Relaxed surfaces of SnZnRu2 (Fm-3m)

Miller indices refer to the conventional cell with roughly a = 6.2 Å. A slab's termination, or an adsorbate's site, needn't be the most stable one. Unless it was free, the lattice is the bulk crystal's, which may come from another functional.

A (110) slab (10 Ru, 5 Sn and 5 Zn atoms, net moment 5.2 μB), relaxed in r2SCAN+rVV10:
20
Lattice="4.3709 0 0 0 6.1815 0 0 0 23.1619" pbc="T T F"
Sn 0 0 7.022
Zn 0 3.091 7.17
Ru 2.185 1.603 7.323
Ru 2.185 4.579 7.323
Ru 0 1.509 9.325
Ru 0 4.673 9.325
Zn 2.185 0 9.402
Sn 2.185 3.091 9.481
Sn 0 0 11.581
Ru 2.185 1.521 11.581
Zn 0 3.091 11.581
Ru 2.185 4.661 11.581
Sn 2.185 3.091 13.681
Zn 2.185 0 13.76
Ru 0 1.509 13.837
Ru 0 4.673 13.837
Ru 2.185 1.603 15.839
Ru 2.185 4.579 15.839
Zn 0 3.091 15.991
Sn 0 0 16.14

A (311) slab (24 Ru, 12 Sn and 12 Zn atoms, net moment 8.4 μB), relaxed in r2SCAN+rVV10:
48
Lattice="7.5707 0 0 2.5236 8.3697 0 0 0 25.6027" pbc="T T F"
Sn 7.399 0.05 7.243
Ru 8.708 4.204 7.625
Ru 4.965 0.779 8.06
Zn 2.467 1.618 8.075
Zn 3.619 5.719 8.275
Ru 7.592 2.31 8.638
Ru 8.786 6.429 8.611
Sn 6.227 7.046 8.95
Sn 5.088 3.222 8.952
Ru 3.802 8.021 9.474
Ru 2.495 3.79 9.579
Zn 7.497 4.587 10.01
Zn 6.355 0.363 10.124
Ru 3.813 1.146 10.337
Ru 4.955 5.334 10.493
Sn 1.256 1.869 10.991
Sn 2.474 6.143 10.969
Ru 6.283 2.703 11.369
Ru 7.495 6.84 11.378
Zn 3.803 3.384 11.905
Zn 5.055 7.636 11.857
Ru 8.828 4.19 12.307
Ru 7.566 0.002 12.37
Sn 5.041 0.767 12.77
Sn 6.315 4.94 12.833
Ru 3.79 5.705 13.233
Ru 2.528 1.517 13.296
Zn 7.554 2.322 13.697
Zn 8.825 6.44 13.746
Ru 5.073 3.004 14.234
Ru 6.384 7.237 14.225
Sn 2.53 3.837 14.612
Sn 3.835 7.933 14.634
Ru 6.401 0.373 15.11
Ru 7.543 4.561 15.265
Zn 5.001 5.343 15.479
Zn 3.859 1.12 15.593
Ru 1.29 1.917 16.023
Ru 2.507 6.055 16.129
Sn 6.268 2.485 16.651
Sn 7.653 7.031 16.653
Ru 3.765 3.397 16.965
Ru 5.093 7.647 16.992
Zn 2.69 8.357 17.327
Zn 1.318 4.089 17.528
Ru 6.391 4.928 17.543
Ru 2.648 1.503 17.977
Sn 3.957 5.656 18.359

A (331) slab (32 Ru, 16 Sn and 16 Zn atoms, net moment 15.3 μB), relaxed in r2SCAN+rVV10:
64
Lattice="4.3709 0 0 0 19.0525 0 0 0 25.765" pbc="T T F"
Sn 0 0.032 7.229
Ru 2.185 17.52 7.737
Zn 2.185 6.41 7.908
Ru 0 7.85 7.85
Zn 0 16.078 7.89
Sn 2.185 3.494 8.45
Ru 0 5.116 8.39
Sn 0 13.014 8.403
Ru 2.185 14.651 8.365
Ru 0 2.051 8.98
Ru 2.185 11.532 9.015
Zn 0 10.089 9.188
Zn 2.185 0.563 9.326
Ru 2.185 8.596 9.339
Ru 0 18.084 9.691
Sn 2.185 16.591 10.16
Sn 0 7.006 10.258
Ru 0 15 10.308
Ru 2.185 5.484 10.426
Zn 2.185 13.54 10.717
Zn 0 4.024 10.773
Ru 0 12.051 10.986
Ru 2.185 2.561 11.07
Sn 2.185 10.488 11.427
Sn 0 1.039 11.451
Ru 0 9.069 11.838
Ru 2.185 18.593 11.856
Zn 2.185 7.502 12.183
Zn 0 17.016 12.178
Ru 2.185 15.515 12.537
Ru 0 6.02 12.646
Sn 0 14.03 12.836
Sn 2.185 4.521 12.929
Ru 2.185 12.531 13.119
Ru 0 3.036 13.228
Zn 2.185 1.535 13.587
Zn 0 11.049 13.582
Ru 2.185 9.482 13.927
Ru 0 19.011 13.909
Sn 0 8.063 14.338
Sn 2.185 17.512 14.314
Ru 0 15.99 14.695
Ru 2.185 6.5 14.779
Zn 0 5.011 15.048
Zn 2.185 14.527 14.992
Ru 0 13.067 15.339
Ru 2.185 3.551 15.457
Sn 2.185 11.545 15.507
Sn 0 1.961 15.605
Ru 2.185 0.467 16.074
Ru 0 9.955 16.426
Zn 0 17.989 16.439
Zn 2.185 8.462 16.577
Ru 0 7.019 16.75
Ru 2.185 16.5 16.785
Sn 0 15.057 17.315
Ru 0 3.9 17.4
Sn 2.185 5.537 17.362
Ru 2.185 13.435 17.375
Zn 2.185 2.473 17.875
Ru 2.185 10.701 17.915
Zn 0 12.141 17.857
Ru 0 1.031 18.028
Sn 2.185 18.519 18.536

A (210) slab (32 Ru, 16 Sn and 16 Zn atoms, net moment 13.2 μB), relaxed in r2SCAN+rVV10:
64
Lattice="6.1815 0 0 0 13.8221 0 0 0 25.4777" pbc="T T F"
Ru 1.277 2.123 7.532
Ru 4.904 2.123 7.532
Sn 0 13.511 7.656
Zn 3.091 0.065 7.777
Sn 3.091 6.61 7.946
Zn 0 6.699 8.025
Ru 1.424 4.61 8.537
Ru 4.758 4.61 8.537
Ru 1.721 11.774 8.698
Ru 4.461 11.774 8.698
Sn 0 9.713 9.127
Zn 3.091 9.615 9.273
Sn 3.091 2.749 9.434
Zn 0 2.749 9.611
Ru 1.506 0.624 9.812
Ru 4.676 0.624 9.812
Ru 1.538 7.605 9.88
Ru 4.643 7.605 9.88
Zn 3.091 5.506 10.602
Sn 0 5.518 10.672
Zn 0 12.414 10.665
Sn 3.091 12.447 10.817
Ru 1.499 10.349 11.339
Ru 4.682 10.349 11.339
Ru 1.568 3.462 11.472
Ru 4.614 3.462 11.472
Sn 0 1.314 11.969
Zn 3.091 1.315 11.984
Zn 0 8.293 12.016
Sn 3.091 8.319 12.004
Ru 1.579 6.226 12.689
Ru 4.603 6.226 12.689
Ru 1.512 13.125 12.789
Ru 4.67 13.125 12.789
Zn 0 4.214 13.494
Sn 3.091 4.215 13.509
Sn 0 11.032 13.473
Zn 3.091 11.058 13.462
Ru 1.523 2.066 14.006
Ru 4.658 2.066 14.006
Ru 1.592 9.002 14.139
Ru 4.59 9.002 14.139
Sn 0 6.904 14.661
Sn 3.091 0.011 14.805
Zn 3.091 6.937 14.812
Zn 0 0.023 14.876
Ru 1.553 11.746 15.598
Ru 4.629 11.746 15.598
Ru 1.585 4.905 15.666
Ru 4.597 4.905 15.666
Zn 3.091 2.78 15.867
Sn 0 2.78 16.043
Zn 0 9.736 16.205
Sn 3.091 9.638 16.35
Ru 1.37 7.577 16.779
Ru 4.812 7.577 16.779
Ru 1.667 0.918 16.941
Ru 4.515 0.918 16.941
Sn 0 12.741 17.532
Zn 3.091 12.652 17.453
Zn 0 5.464 17.7
Sn 3.091 5.84 17.822
Ru 1.813 3.406 17.945
Ru 4.368 3.406 17.945
